Relaxed surfaces of CdMg5S6 (C2/m)

Miller indices refer to the conventional cell with roughly a = 6.4 Å, b = 11.1 Å, c = 6.4 Å, beta = 109.5°. A slab's termination, or an adsorbate's site, needn't be the most stable one. Unless it was free, the lattice is the bulk crystal's, which may come from another functional.

A (131) slab (4 Cd, 20 Mg and 24 S atoms), relaxed in r2SCAN:
48
Lattice="8.3042 0 0 3.3244 9.9729 0 0 0 22.3629" pbc="T T F"
S 0.006 0.004 7.102
S 3.308 1.658 7.203
S 6.633 3.268 7.189
S 1.702 4.969 7.167
S 4.946 6.671 7.183
S 8.336 8.363 7.193
Cd 7.476 5.817 7.294
Mg 5.801 0.836 7.401
Mg 0.844 2.49 7.39
Mg 4.168 4.14 7.38
Mg 10.785 7.483 7.387
Mg 5.816 9.151 7.396
Cd -0.001 -0.001 9.767
Mg 3.308 1.67 9.806
Mg 6.64 3.334 9.813
Mg 9.962 4.988 9.798
Mg 4.994 6.642 9.801
Mg 8.318 8.298 9.81
S 5.762 0.858 9.913
S 0.854 2.554 9.904
S 4.159 4.161 9.867
S 7.465 5.811 9.94
S 2.477 7.417 9.902
S 5.865 9.118 9.898
S 8.316 8.317 12.423
Mg 5.816 0.821 12.549
S 3.298 1.602 12.459
S 6.695 3.297 12.45
S 9.915 5.01 12.465
S 4.999 6.711 12.46
S 11.621 9.967 12.496
Mg 0.843 2.485 12.557
Cd 4.153 4.156 12.596
Mg 7.463 5.83 12.553
Mg 10.786 7.486 12.561
Mg 5.818 9.14 12.565
Mg 8.288 0.016 14.983
Mg 3.308 1.665 14.973
Mg 6.655 3.319 14.962
Mg 1.66 4.977 14.967
Mg 4.996 6.645 14.975
Cd 8.304 8.311 15.069
S 5.824 0.888 15.174
S 0.844 2.497 15.16
S 7.444 5.765 15.17
S 2.531 7.457 15.18
S 5.774 9.159 15.196
S 4.146 4.152 15.261

A (10-1) slab (4 Cd, 20 Mg and 24 S atoms), relaxed in r2SCAN:
48
Lattice="7.4258 0 0 0 11.1437 0 0 0 22.3924" pbc="T T F"
S 3.711 0 7.101
S 0.004 0 7.238
S 3.745 3.673 7.206
S 7.395 3.682 7.182
S 3.745 7.471 7.206
S 7.395 7.462 7.182
Cd 1.86 5.572 7.297
Mg 5.577 1.831 7.413
Mg 1.85 1.862 7.409
Mg 5.569 5.572 7.38
Mg 1.85 9.281 7.409
Mg 5.577 9.313 7.413
Mg 0.005 0 9.831
Cd 3.712 0 9.779
Mg 0.004 3.743 9.811
Mg 3.712 3.717 9.822
Mg 0.004 7.401 9.811
Mg 3.712 7.427 9.822
S 1.823 1.901 9.912
S 5.606 1.901 9.927
S 5.57 5.572 9.868
S 1.823 9.243 9.912
S 5.606 9.243 9.927
S 1.859 5.572 9.96
S 0.002 0 12.432
S 3.717 0 12.524
S 0.038 3.671 12.48
S 3.681 3.671 12.466
S 0.038 7.473 12.48
S 3.681 7.472 12.466
Mg 1.858 1.829 12.582
Mg 5.575 1.855 12.571
Mg 1.856 5.572 12.561
Cd 5.575 5.572 12.613
Mg 1.858 9.315 12.582
Mg 5.575 9.289 12.571
Mg 3.718 0 15.012
Mg 0.011 3.709 14.983
Mg 3.71 3.741 14.979
Mg 0.011 7.434 14.983
Mg 3.71 7.403 14.979
Cd 0.001 0 15.095
S 1.892 1.89 15.211
S 5.542 1.899 15.187
S 1.857 5.572 15.155
S 5.542 9.245 15.187
S 1.892 9.254 15.211
S 5.576 5.572 15.291
